Relaxed structures from a DFT study of these cases:
- bulk wurtzite Al0.67Sc0.33N; ordered alloy with zigzag chains of the rarer cation, stress-free
- bulk rock-salt VN; stress-free
- a shorted capacitor of wurtzite Al0.67Sc0.33N (0001) between V-ended VN(111) electrodes; 8 cation planes thick, ordered alloy with zigzag chains of the rarer cation, rock-salt VN strained to fit the film, abrupt single-domain model

They can include metastable forms, forms that only their symmetry keeps from distorting, and reference structures, such as a clean host or a free molecule. Many lattices were held, and may come from another functional. Learned potentials proposed many of the starting structures, and made any amorphous part.

A periodic stack of film and electrode (16 Al, 40 N, 8 Sc and 20 V atoms), relaxed in r2SCAN+rVV10 with its third lattice vector free:
84
Lattice="5.6364 0 0 -2.8182 4.9051 0 -0.9709 -2.5434 31.962" pbc="T T T"
N 2.955 1.785 1.76
N 0.141 3.006 1.772
N 5.485 -0.055 2.11
Sc 1.976 -0.057 2.263
Al -0.938 1.638 2.464
Al 1.885 3.154 2.464
N -1.022 1.747 4.317
N 1.799 3.047 4.319
N 2.062 -0.056 4.435
Sc -0.033 -0.055 4.786
Al 2.842 1.612 4.929
Al 0.025 3.181 4.927
N 2.913 1.718 6.798
N 0.094 3.076 6.797
N -0.129 -0.055 6.953
Sc 1.949 -0.055 7.343
Al -0.939 1.621 7.398
Al 1.879 3.174 7.398
N -1.016 1.727 9.276
N 1.802 3.069 9.275
N 2.034 -0.055 9.479
Sc -0.059 -0.055 9.819
Al 2.844 1.63 9.896
Al 0.026 3.166 9.898
N 2.921 1.729 11.774
N 0.103 3.068 11.777
N -0.134 -0.055 11.947
Sc 1.951 -0.054 12.304
Al -0.936 1.621 12.389
Al 1.884 3.174 12.391
N -1.003 1.714 14.263
N 1.817 3.079 14.267
N 2.03 -0.054 14.453
Sc -0.051 -0.054 14.852
Al 2.852 1.624 14.876
Al 0.031 3.169 14.869
N 2.945 1.733 16.749
N 0.12 3.054 16.736
N -0.167 -0.061 17.022
Sc 1.984 -0.062 17.375
Al -0.916 1.645 17.406
Al 1.888 3.142 17.386
V -0.638 -0.074 19.616
V -2.142 2.317 19.863
V 0.756 2.399 19.883
V 2.168 -0.093 20.098
N -0.6 -1.644 20.939
N -1.956 0.704 20.898
N 0.702 0.706 20.908
N -0.716 3.139 20.923
V 3.598 -0.983 22.085
V -0.583 1.564 22.129
V 2.176 1.563 22.086
V 0.829 -0.865 22.304
N -0.67 -0.081 23.345
N 2.294 -0.031 23.337
N -2.047 2.325 23.346
N 0.792 2.355 23.378
V -0.494 -1.639 24.629
V 2.059 -1.608 24.557
V 0.821 0.541 24.569
V -2.048 0.696 24.712
N -0.593 1.558 25.714
N 3.6 -0.962 25.792
N 2.163 1.559 25.775
N 0.786 -0.927 25.975
V -0.717 0.011 27.003
V 2.283 -0.033 26.99
V -1.999 2.186 27.037
V 0.743 2.298 26.961
N -0.629 -1.792 28.324
N 2.173 -1.735 28.337
N 0.761 0.718 28.301
N -2.023 0.706 28.422
V -0.593 -0.227 29.531
V 2.137 -0.122 29.522
V 0.779 2.362 29.496
V -2.026 2.412 29.625
N 3.573 -0.816 31.063
N 0.755 0.557 31.056
N -1.837 2.291 31.741
Al 1.807 -0.945 31.872
Al -1.005 0.641 31.889
Sc 1.737 2.316 31.92
